Relaxed point defects in Be3Te5Zn4H4 (P1)

Each is one defect in a periodic cell, named by the atoms that it adds and removes. Nearby atoms may have rearranged, and its site needn't be the most stable one. Unless it was free, the lattice is the bulk crystal's, which may come from another functional.

Sb in place of one Te atom (Be42H56SbTe69Zn56, charge -1), relaxed in r2SCAN:
224
Lattice="-0.0042 -14.7301 -0.0083 -14.8091 3.6963 -0.0116 2.0686 -1.0271 -20.8716" pbc="T T T"
Te -6.392 -13.298 -20.24
Te -2.161 -13.304 -20.246
Te -12.737 -9.61 -20.243
Te -8.505 -9.615 -20.25
Te -4.274 -9.62 -20.241
Te -0.041 -9.618 -20.241
Te -10.621 -5.927 -20.25
Te -6.39 -5.934 -20.238
Te -2.158 -5.938 -20.234
Te -4.273 -2.254 -20.233
Te -0.044 -2.257 -20.238
Te -12.736 -2.244 -20.24
Te -8.504 -2.248 -20.238
Te -10.618 1.435 -20.246
Zn -6.421 -13.279 -17.582
Zn -2.173 -13.294 -17.59
Zn -12.754 -9.605 -17.574
Zn -8.54 -9.599 -17.594
Zn -4.295 -9.618 -17.586
Zn -0.056 -9.623 -17.583
Zn -10.638 -5.933 -17.594
Zn -6.412 -5.928 -17.583
Zn -2.172 -5.931 -17.579
Zn -12.754 -2.251 -17.581
Zn -8.529 -2.238 -17.584
Zn -4.29 -2.249 -17.576
Zn -0.051 -2.243 -17.581
Zn -10.657 1.445 -17.592
Te -8.538 -12.055 -16.652
Te -0.072 -12.063 -16.651
Te -10.632 -8.365 -16.654
Te -6.41 -8.382 -16.653
Te -2.176 -8.383 -16.652
Te -8.522 -4.691 -16.652
Te -4.296 -12.064 -16.65
Te -12.751 -4.697 -16.646
Te -4.293 -4.698 -16.645
Te -0.058 -4.702 -16.642
Te -10.641 -1.008 -16.648
Te -6.409 -1.009 -16.647
Te -2.174 -1.016 -16.64
Te -12.756 2.666 -16.648
Zn -8.56 -12.071 -13.996
Zn -4.309 -12.068 -14
Zn 0.007 -12.112 -13.977
Zn -10.706 -8.425 -13.978
Zn -6.415 -8.391 -14.004
Zn -2.178 -8.398 -14.003
Zn -12.752 -4.726 -13.99
Zn -8.533 -4.707 -14.003
Zn -4.302 -4.692 -13.997
Zn -0.069 -4.718 -13.99
Zn -10.645 -1.034 -13.996
Zn -6.419 -1.017 -13.999
Zn -2.168 -1.003 -13.986
Zn -12.758 2.746 -13.97
Te -6.431 -13.299 -13.076
Te -2.196 -13.284 -13.08
Sb -12.759 -9.613 -13.081
Te -8.518 -9.613 -13.083
Te -4.297 -9.619 -13.069
Te -0.082 -9.625 -13.074
Te -10.624 -5.938 -13.075
Te -6.413 -5.938 -13.07
Te -2.197 -5.945 -13.071
Te -12.764 -2.262 -13.072
Te -8.521 -2.261 -13.067
Te -0.067 -2.279 -13.073
Te -4.298 -2.245 -13.069
Te -10.657 1.404 -13.076
Zn -12.751 -9.606 -10.529
Zn -6.419 -13.291 -10.436
Zn -2.162 -13.279 -10.446
Zn -8.55 -9.609 -10.449
Zn -4.292 -9.609 -10.427
Zn -0.057 -9.629 -10.44
Zn -10.632 -5.954 -10.44
Zn -6.4 -5.932 -10.428
Zn -2.181 -5.945 -10.433
Zn -8.516 -2.258 -10.426
Zn -0.054 -2.254 -10.438
Zn -12.751 -2.238 -10.43
Zn -4.278 -2.239 -10.428
Zn -10.657 1.451 -10.442
Te -8.536 -12.061 -9.498
Te -4.298 -12.066 -9.494
Te -0.054 -12.068 -9.475
Te -10.651 -8.386 -9.473
Te -6.419 -8.385 -9.495
Te -2.175 -8.388 -9.483
Te -12.749 -4.696 -9.501
Te -8.522 -4.704 -9.489
Te -4.289 -4.695 -9.487
Te -0.069 -4.708 -9.485
Te -10.632 -1.009 -9.493
Te -6.404 -1.016 -9.487
Te -2.17 -1.009 -9.486
Te -12.762 2.677 -9.481
Zn -4.37 -12.061 -6.857
Zn -0.143 -12.066 -6.857
Zn -8.594 -12.049 -6.862
Zn -10.71 -8.367 -6.857
Zn -6.482 -8.384 -6.858
Zn -12.828 -4.692 -6.865
Zn -8.59 -4.688 -6.853
Zn -10.709 -1.001 -6.857
Zn -6.477 -1.016 -6.85
Zn -12.828 2.67 -6.863
Zn -2.249 -8.373 -6.847
Zn -4.368 -4.695 -6.85
Zn -0.135 -4.698 -6.846
Zn -2.248 -1.006 -6.849
Te -2.251 -13.297 -5.905
Te -12.827 -9.609 -5.919
Te -8.592 -9.609 -5.91
Te -4.36 -9.615 -5.912
Te -0.13 -9.617 -5.905
Te -10.705 -5.921 -5.913
Te -6.475 -5.935 -5.913
Te -2.246 -5.93 -5.906
Te -0.132 -2.253 -5.9
Te -12.821 -2.242 -5.921
Te -8.591 -2.243 -5.911
Te -4.358 -2.25 -5.91
Te -10.702 1.441 -5.91
Te -6.476 1.433 -5.909
H -0.647 -14.383 -3.593
H -11.222 -10.691 -3.601
H -6.99 -10.696 -3.598
H -2.759 -10.699 -3.593
H -13.338 -7.005 -3.601
H -9.105 -7.01 -3.599
H -4.874 -7.015 -3.595
H -0.643 -7.018 -3.593
H -11.22 -3.326 -3.6
H -6.989 -3.331 -3.595
H -2.758 -3.334 -3.59
H -13.337 0.359 -3.599
H -9.103 0.353 -3.592
H -4.872 0.35 -3.592
Be -1.672 -13.378 -3.534
Be -12.249 -9.686 -3.548
Be -8.015 -9.691 -3.54
Be -3.784 -9.694 -3.538
Be -14.363 -6 -3.545
Be -10.131 -6.004 -3.541
Be -5.899 -6.01 -3.539
Be -1.668 -6.013 -3.533
Be -12.246 -2.32 -3.546
Be -8.013 -2.324 -3.538
Be -3.782 -2.328 -3.535
Be -14.363 1.364 -3.54
Be -10.128 1.36 -3.538
Be -5.897 1.356 -3.535
H -9.476 -12.166 -3.12
H -5.246 -12.17 -3.119
H -1.016 -12.173 -3.112
H -11.593 -8.482 -3.118
H -7.36 -8.485 -3.117
H -3.13 -8.489 -3.115
H -13.707 -4.796 -3.12
H -9.474 -4.8 -3.114
H -5.244 -4.804 -3.115
H -1.013 -4.808 -3.111
H -11.591 -1.116 -3.121
H -7.357 -1.12 -3.114
H -3.128 -1.123 -3.111
H -13.707 2.568 -3.116
Be -5.891 -10.953 -2.713
Be -1.659 -10.956 -2.707
Be -14.354 -10.943 -2.72
Be -10.122 -10.949 -2.718
Be -12.237 -7.265 -2.716
Be -8.006 -7.268 -2.714
Be -3.774 -7.272 -2.71
Be -14.351 -3.578 -2.719
Be -10.12 -3.583 -2.715
Be -5.889 -3.588 -2.71
Be -1.658 -3.591 -2.705
Be -12.236 0.101 -2.715
Be -8.003 0.097 -2.709
Be -3.773 0.093 -2.705
H -2.759 -13.625 -2.623
H -13.334 -9.933 -2.633
H -9.102 -9.937 -2.631
H -4.872 -9.94 -2.629
H -0.641 -9.942 -2.623
H -11.218 -6.251 -2.631
H -6.987 -6.255 -2.63
H -2.756 -6.259 -2.625
H -13.333 -2.565 -2.636
H -9.101 -2.569 -2.63
H -4.871 -2.574 -2.627
H -0.639 -2.58 -2.615
H -11.215 1.113 -2.628
H -6.984 1.11 -2.625
H -10.744 -11.08 -1.45
H -6.517 -11.082 -1.446
H -2.283 -11.084 -1.44
H -12.861 -7.392 -1.449
H -8.627 -7.395 -1.446
H -4.4 -7.399 -1.442
H -0.167 -7.4 -1.44
H -10.743 -3.709 -1.446
H -6.511 -3.715 -1.441
H -2.283 -3.725 -1.437
H -12.859 -0.033 -1.447
H -8.624 -0.032 -1.439
H -4.401 -0.039 -1.439
H -0.165 -0.04 -1.433
Be -14.794 -11.031 -0.058
Be -10.562 -11.04 -0.056
Be -6.329 -11.046 -0.052
Be -12.68 -7.357 -0.054
Be -8.445 -7.361 -0.051
Be -14.79 -3.668 -0.057
Be -10.561 -3.673 -0.051
Be -12.675 0.012 -0.052
Be -2.095 -11.048 -0.045
Be -4.212 -7.364 -0.047
Be -6.328 -3.679 -0.046
Be -2.097 -3.681 -0.043
Be -8.442 0.007 -0.044
Be -4.213 0.002 -0.045

Sb in place of one Te atom (Be42H56SbTe69Zn56, charge +1), relaxed in r2SCAN:
224
Lattice="-0.0042 -14.7301 -0.0083 -14.8091 3.6963 -0.0116 2.0686 -1.0271 -20.8716" pbc="T T T"
Te -12.744 -9.61 -20.259
Te -8.512 -9.616 -20.253
Te -10.62 1.435 -20.253
Te -6.394 -13.299 -20.234
Te -2.166 -13.302 -20.245
Te -4.28 -9.618 -20.235
Te -0.048 -9.617 -20.249
Te -10.63 -5.927 -20.25
Te -6.397 -5.933 -20.232
Te -2.164 -5.934 -20.233
Te -4.275 -2.254 -20.23
Te -0.045 -2.256 -20.239
Te -12.74 -2.241 -20.247
Te -8.509 -2.249 -20.238
Zn -6.425 -13.287 -17.589
Zn -2.181 -13.292 -17.606
Zn -12.789 -9.61 -17.618
Zn -8.538 -9.608 -17.618
Zn -4.307 -9.619 -17.595
Zn -0.081 -9.608 -17.61
Zn -10.664 -5.919 -17.611
Zn -6.43 -5.923 -17.59
Zn -2.187 -5.928 -17.593
Zn -4.299 -2.254 -17.59
Zn -12.776 -2.237 -17.607
Zn -8.539 -2.231 -17.598
Zn -0.064 -2.238 -17.599
Zn -10.654 1.446 -17.617
Te -8.536 -12.053 -16.65
Te -0.075 -12.045 -16.652
Te -10.648 -8.372 -16.677
Te -10.651 -1.004 -16.65
Te -12.749 2.672 -16.656
Te -4.296 -12.061 -16.641
Te -6.421 -8.377 -16.645
Te -2.193 -8.372 -16.642
Te -12.77 -4.685 -16.649
Te -8.543 -4.69 -16.644
Te -4.306 -4.698 -16.638
Te -0.068 -4.687 -16.638
Te -6.412 -1.014 -16.638
Te -2.179 -1.011 -16.639
Zn -10.668 -8.406 -14.062
Zn -8.516 -12.062 -14.012
Zn -4.262 -12.053 -14.006
Zn 0.024 -12.041 -13.999
Zn -6.421 -8.38 -14.015
Zn -2.204 -8.34 -14.009
Zn -12.782 -4.687 -14.008
Zn -8.541 -4.723 -14.013
Zn -4.304 -4.681 -14.004
Zn -0.046 -4.664 -14.001
Zn -10.611 -1.032 -14.012
Zn -6.41 -1.015 -14.004
Zn -2.158 -0.996 -14.002
Zn -12.66 2.736 -14.008
Te -6.4 -13.295 -13.067
Te -2.15 -13.278 -13.061
Sb -12.774 -9.613 -13.051
Te -8.56 -9.614 -13.065
Te -4.317 -9.605 -13.055
Te -0.114 -9.587 -13.058
Te -10.681 -5.964 -13.063
Te -6.426 -5.937 -13.057
Te -2.187 -5.896 -13.056
Te -8.521 -2.279 -13.054
Te -12.76 -2.234 -13.065
Te -4.289 -2.234 -13.057
Te -0.028 -2.208 -13.063
Te -10.613 1.405 -13.057
Zn -12.791 -9.618 -10.49
Zn -6.43 -13.295 -10.423
Zn -2.187 -13.3 -10.418
Zn -8.565 -9.612 -10.422
Zn -4.319 -9.614 -10.405
Zn -0.086 -9.626 -10.413
Zn -10.684 -5.952 -10.41
Zn -6.437 -5.927 -10.408
Zn -2.195 -5.938 -10.408
Zn -8.548 -2.256 -10.405
Zn -0.065 -2.25 -10.422
Zn -12.765 -2.238 -10.415
Zn -4.305 -2.239 -10.409
Zn -10.665 1.44 -10.411
Te -8.542 -12.061 -9.488
Te -4.31 -12.07 -9.487
Te -0.078 -12.07 -9.461
Te -10.679 -8.395 -9.466
Te -6.44 -8.384 -9.487
Te -2.202 -8.381 -9.476
Te -12.784 -4.691 -9.485
Te -8.562 -4.708 -9.482
Te -4.315 -4.697 -9.482
Te -0.077 -4.7 -9.479
Te -10.654 -1.012 -9.476
Te -6.427 -1.018 -9.48
Te -2.183 -1.02 -9.477
Te -12.771 2.673 -9.462
Zn -4.37 -12.057 -6.844
Zn -8.59 -12.046 -6.841
Zn -0.142 -12.047 -6.83
Zn -10.718 -8.369 -6.83
Zn -6.492 -8.379 -6.841
Zn -2.259 -8.364 -6.834
Zn -12.832 -4.686 -6.841
Zn -8.593 -4.68 -6.834
Zn -4.375 -4.689 -6.838
Zn -0.135 -4.688 -6.833
Zn -10.713 -1.002 -6.833
Zn -6.48 -1.012 -6.834
Zn -2.248 -1 -6.833
Zn -12.826 2.674 -6.83
Te -2.251 -13.29 -5.904
Te -12.834 -9.603 -5.91
Te -8.598 -9.607 -5.904
Te -4.368 -9.61 -5.912
Te -0.138 -9.603 -5.899
Te -10.71 -5.918 -5.909
Te -6.48 -5.929 -5.909
Te -2.249 -5.921 -5.906
Te -12.827 -2.236 -5.913
Te -8.593 -2.238 -5.904
Te -4.358 -2.243 -5.906
Te -0.135 -2.247 -5.895
Te -10.701 1.444 -5.905
Te -6.473 1.437 -5.905
H -0.65 -14.384 -3.595
H -11.225 -10.693 -3.6
H -6.995 -10.697 -3.598
H -2.764 -10.697 -3.6
H -13.342 -7.004 -3.606
H -9.11 -7.011 -3.596
H -4.879 -7.016 -3.597
H -0.648 -7.018 -3.597
H -11.224 -3.327 -3.599
H -6.994 -3.333 -3.592
H -2.762 -3.336 -3.589
H -9.108 0.35 -3.589
H -4.875 0.349 -3.591
H -13.34 0.356 -3.599
Be -1.674 -13.379 -3.527
Be -12.251 -9.687 -3.536
Be -8.018 -9.691 -3.528
Be -3.789 -9.693 -3.532
Be -14.366 -5.998 -3.536
Be -10.134 -6.004 -3.532
Be -5.902 -6.009 -3.531
Be -1.672 -6.012 -3.528
Be -12.248 -2.32 -3.536
Be -8.015 -2.324 -3.526
Be -3.785 -2.329 -3.526
Be -14.364 1.362 -3.532
Be -10.129 1.358 -3.528
Be -5.899 1.355 -3.526
H -9.476 -12.166 -3.117
H -5.247 -12.168 -3.117
H -1.019 -12.172 -3.11
H -11.595 -8.481 -3.117
H -7.362 -8.484 -3.113
H -3.134 -8.487 -3.113
H -13.709 -4.794 -3.115
H -9.476 -4.799 -3.113
H -5.246 -4.803 -3.113
H -1.015 -4.808 -3.108
H -11.591 -1.115 -3.119
H -7.358 -1.119 -3.109
H -3.129 -1.123 -3.109
H -13.707 2.568 -3.118
Be -10.125 -10.95 -2.715
Be -5.895 -10.953 -2.711
Be -1.665 -10.954 -2.711
Be -14.358 -10.946 -2.722
Be -12.242 -7.263 -2.719
Be -8.009 -7.267 -2.711
Be -3.78 -7.271 -2.709
Be -14.357 -3.576 -2.721
Be -10.124 -3.583 -2.712
Be -5.893 -3.588 -2.707
Be -1.662 -3.592 -2.704
Be -12.239 0.1 -2.714
Be -8.006 0.097 -2.705
Be -3.776 0.092 -2.703
H -2.763 -13.624 -2.62
H -13.339 -9.934 -2.627
H -9.108 -9.935 -2.624
H -4.879 -9.938 -2.626
H -0.647 -9.941 -2.619
H -6.993 -6.252 -2.626
H -2.762 -6.258 -2.622
H -11.225 -6.249 -2.628
H -13.34 -2.562 -2.633
H -9.108 -2.567 -2.625
H -4.877 -2.572 -2.622
H -0.644 -2.578 -2.613
H -11.221 1.115 -2.624
H -6.99 1.112 -2.622
H -12.871 -7.389 -1.451
H -10.748 -11.083 -1.447
H -6.523 -11.081 -1.442
H -2.297 -11.079 -1.445
H -8.632 -7.392 -1.441
H -4.411 -7.395 -1.441
H -0.177 -7.39 -1.441
H -10.748 -3.709 -1.442
H -6.518 -3.717 -1.437
H -2.288 -3.724 -1.435
H -12.864 -0.034 -1.445
H -8.628 -0.03 -1.433
H -4.405 -0.041 -1.436
H -0.173 -0.05 -1.436
Be -14.796 -11.033 -0.065
Be -10.561 -11.04 -0.055
Be -2.104 -11.044 -0.054
Be -12.682 -7.352 -0.06
Be -14.796 -3.662 -0.061
Be -12.676 0.012 -0.053
Be -6.335 -11.041 -0.049
Be -8.447 -7.355 -0.048
Be -4.219 -7.357 -0.048
Be -10.563 -3.671 -0.049
Be -6.333 -3.675 -0.043
Be -2.101 -3.679 -0.043
Be -8.444 0.009 -0.04
Be -4.215 0.005 -0.044

Sb in place of one Te atom (Be42H56SbTe69Zn56, atomic moments summing to 0.7 μB), relaxed in r2SCAN:
224
Lattice="-0.0042 -14.7301 -0.0083 -14.8091 3.6963 -0.0116 2.0686 -1.0271 -20.8716" pbc="T T T"
Te -12.74 -9.612 -20.25
Te -10.624 -5.928 -20.252
Te -6.392 -13.3 -20.236
Te -2.16 -13.305 -20.244
Te -8.506 -9.617 -20.247
Te -4.275 -9.621 -20.238
Te -0.043 -9.618 -20.242
Te -6.391 -5.936 -20.235
Te -2.159 -5.939 -20.232
Te -8.504 -2.251 -20.236
Te -4.273 -2.256 -20.231
Te -0.042 -2.258 -20.234
Te -12.737 -2.245 -20.24
Te -10.618 1.431 -20.246
Zn -6.42 -13.29 -17.585
Zn -2.177 -13.296 -17.598
Zn -12.781 -9.618 -17.6
Zn -8.535 -9.607 -17.603
Zn -4.298 -9.621 -17.59
Zn -0.062 -9.613 -17.597
Zn -10.659 -5.922 -17.61
Zn -6.418 -5.932 -17.586
Zn -2.179 -5.931 -17.585
Zn -4.293 -2.254 -17.583
Zn -12.76 -2.241 -17.59
Zn -8.531 -2.242 -17.59
Zn -0.056 -2.245 -17.587
Zn -10.649 1.44 -17.602
Te -8.533 -12.057 -16.65
Te -0.073 -12.053 -16.654
Te -10.646 -8.37 -16.672
Te -12.751 2.665 -16.652
Te -4.295 -12.066 -16.644
Te -6.414 -8.383 -16.645
Te -2.181 -8.379 -16.645
Te -12.76 -4.686 -16.647
Te -8.534 -4.699 -16.65
Te -4.299 -4.7 -16.64
Te -0.063 -4.699 -16.638
Te -10.64 -1.01 -16.647
Te -6.409 -1.017 -16.641
Te -2.174 -1.016 -16.641
Zn -8.542 -12.074 -14.006
Zn -4.29 -12.069 -14.005
Zn 0.024 -12.053 -13.998
Zn -10.681 -8.416 -14.04
Zn -6.422 -8.387 -14.008
Zn -2.19 -8.361 -14.005
Zn -12.767 -4.7 -14.003
Zn -8.543 -4.721 -14.012
Zn -4.305 -4.687 -14.002
Zn -0.056 -4.702 -13.998
Zn -10.637 -1.043 -14.006
Zn -6.414 -1.023 -14.002
Zn -2.159 -1.001 -13.998
Zn -12.706 2.731 -14
Te -6.417 -13.307 -13.07
Te -2.161 -13.282 -13.076
Sb -12.777 -9.62 -13.06
Te -8.551 -9.621 -13.068
Te -4.307 -9.616 -13.065
Te -0.097 -9.598 -13.06
Te -10.664 -5.963 -13.067
Te -6.425 -5.941 -13.064
Te -2.195 -5.914 -13.059
Te -12.764 -2.253 -13.063
Te -8.525 -2.279 -13.062
Te -4.288 -2.242 -13.063
Te -0.047 -2.246 -13.071
Te -10.637 1.396 -13.067
Zn -12.761 -9.608 -10.5
Zn -6.41 -13.295 -10.424
Zn -2.165 -13.29 -10.433
Zn -8.555 -9.614 -10.423
Zn -4.305 -9.613 -10.416
Zn -0.068 -9.629 -10.417
Zn -10.646 -5.955 -10.418
Zn -6.411 -5.934 -10.418
Zn -2.187 -5.944 -10.415
Zn -8.523 -2.26 -10.417
Zn -0.055 -2.253 -10.429
Zn -12.755 -2.239 -10.415
Zn -4.286 -2.24 -10.418
Zn -10.652 1.443 -10.423
Te -8.53 -12.065 -9.491
Te -4.293 -12.068 -9.489
Te -0.06 -12.071 -9.464
Te -10.657 -8.39 -9.467
Te -6.426 -8.385 -9.49
Te -2.188 -8.389 -9.482
Te -12.758 -4.696 -9.49
Te -8.533 -4.708 -9.486
Te -4.299 -4.697 -9.486
Te -0.071 -4.705 -9.481
Te -10.636 -1.014 -9.484
Te -6.41 -1.019 -9.484
Te -2.173 -1.015 -9.484
Te -12.761 2.675 -9.47
Zn -8.591 -12.05 -6.847
Zn -4.368 -12.062 -6.847
Zn -0.14 -12.065 -6.839
Zn -10.71 -8.369 -6.839
Zn -6.484 -8.385 -6.847
Zn -2.252 -8.372 -6.841
Zn -12.827 -4.692 -6.848
Zn -8.589 -4.688 -6.841
Zn -4.369 -4.695 -6.843
Zn -0.134 -4.701 -6.837
Zn -10.707 -1.003 -6.843
Zn -6.476 -1.018 -6.841
Zn -2.247 -1.006 -6.841
Zn -12.823 2.67 -6.843
Te -2.25 -13.299 -5.902
Te -12.827 -9.609 -5.911
Te -8.592 -9.61 -5.906
Te -4.362 -9.616 -5.911
Te -0.132 -9.615 -5.902
Te -10.704 -5.923 -5.909
Te -6.476 -5.936 -5.911
Te -2.246 -5.931 -5.904
Te -4.356 -2.251 -5.906
Te -0.131 -2.254 -5.898
Te -12.822 -2.242 -5.916
Te -8.589 -2.244 -5.907
Te -10.699 1.439 -5.905
Te -6.473 1.431 -5.907
H -0.647 -14.385 -3.591
H -11.223 -10.693 -3.598
H -6.991 -10.698 -3.595
H -2.761 -10.7 -3.594
H -13.339 -7.007 -3.6
H -9.107 -7.012 -3.596
H -4.876 -7.017 -3.594
H -0.645 -7.02 -3.591
H -11.221 -3.328 -3.597
H -6.99 -3.333 -3.592
H -2.759 -3.337 -3.587
H -4.873 0.348 -3.589
H -13.337 0.356 -3.596
H -9.104 0.35 -3.589
Be -1.672 -13.38 -3.528
Be -12.249 -9.688 -3.539
Be -8.015 -9.692 -3.533
Be -3.786 -9.695 -3.534
Be -14.363 -6.001 -3.54
Be -10.131 -6.005 -3.535
Be -5.9 -6.011 -3.535
Be -1.669 -6.014 -3.529
Be -12.246 -2.322 -3.54
Be -8.013 -2.326 -3.532
Be -3.783 -2.33 -3.529
Be -14.363 1.362 -3.536
Be -10.127 1.357 -3.531
Be -5.897 1.354 -3.53
H -9.476 -12.168 -3.117
H -5.246 -12.171 -3.117
H -1.016 -12.174 -3.11
H -11.593 -8.483 -3.116
H -7.36 -8.486 -3.114
H -3.131 -8.49 -3.112
H -13.707 -4.797 -3.117
H -9.474 -4.801 -3.112
H -5.244 -4.806 -3.113
H -1.013 -4.809 -3.109
H -11.59 -1.117 -3.118
H -7.357 -1.121 -3.111
H -3.128 -1.125 -3.109
H -13.706 2.566 -3.115
Be -10.122 -10.951 -2.715
Be -5.891 -10.955 -2.71
Be -1.66 -10.957 -2.708
Be -14.355 -10.947 -2.719
Be -12.238 -7.265 -2.715
Be -8.006 -7.269 -2.711
Be -3.776 -7.273 -2.707
Be -14.353 -3.579 -2.718
Be -10.121 -3.584 -2.712
Be -5.89 -3.59 -2.707
Be -1.658 -3.593 -2.702
Be -12.236 0.099 -2.712
Be -8.003 0.095 -2.705
Be -3.774 0.091 -2.702
H -2.76 -13.626 -2.619
H -13.336 -9.935 -2.628
H -9.104 -9.937 -2.627
H -4.874 -9.941 -2.626
H -0.642 -9.943 -2.62
H -11.22 -6.251 -2.628
H -6.989 -6.255 -2.628
H -2.758 -6.26 -2.622
H -13.335 -2.566 -2.633
H -9.103 -2.57 -2.627
H -4.873 -2.575 -2.623
H -0.64 -2.581 -2.613
H -11.217 1.112 -2.624
H -6.986 1.11 -2.623
H -10.744 -11.081 -1.446
H -6.517 -11.082 -1.441
H -2.287 -11.083 -1.44
H -12.862 -7.391 -1.447
H -8.628 -7.395 -1.441
H -4.403 -7.399 -1.439
H -0.168 -7.399 -1.438
H -10.743 -3.711 -1.442
H -6.513 -3.717 -1.437
H -2.282 -3.725 -1.433
H -12.86 -0.034 -1.443
H -8.624 -0.032 -1.435
H -4.4 -0.04 -1.434
H -0.166 -0.045 -1.431
Be -14.793 -11.035 -0.058
Be -10.561 -11.043 -0.053
Be -12.679 -7.357 -0.053
Be -14.793 -3.667 -0.057
Be -6.331 -11.047 -0.048
Be -2.098 -11.047 -0.046
Be -8.445 -7.361 -0.048
Be -4.214 -7.363 -0.045
Be -10.56 -3.674 -0.048
Be -6.329 -3.679 -0.042
Be -2.098 -3.682 -0.039
Be -12.674 0.008 -0.049
Be -8.442 0.006 -0.041
Be -4.212 0 -0.041
